Relaxed structures from a DFT study of a free-standing (100) film of 3 cation layers cut from body-centred tetragonal (P42/mnm) GaN; indexed on a 5.5 × 5.5 × 3.2 Å cell, bare

They can include metastable forms, forms that only their symmetry keeps from distorting, and reference structures, such as a clean host or a free molecule. Many lattices were held, and may come from another functional. Learned potentials proposed many of the starting structures, and made any amorphous part.

A film (6 Ga and 6 N atoms), relaxed in r2SCAN+rVV10:
12
Lattice="3.1876 0 0 0 5.4695 0 0 0 20" pbc="T T F"
N 1.61 4.48 7.016
Ga 1.609 0.812 7.22
N 0.016 1.739 7.608
Ga 0.016 3.701 7.6
Ga 0.015 1.759 9.672
N 0.015 3.686 9.68
N 1.609 0.951 10.32
Ga 1.609 4.494 10.328
Ga 1.61 0.965 12.4
N 1.609 4.473 12.392
Ga 0.016 3.545 12.78
N 0.016 1.744 12.984
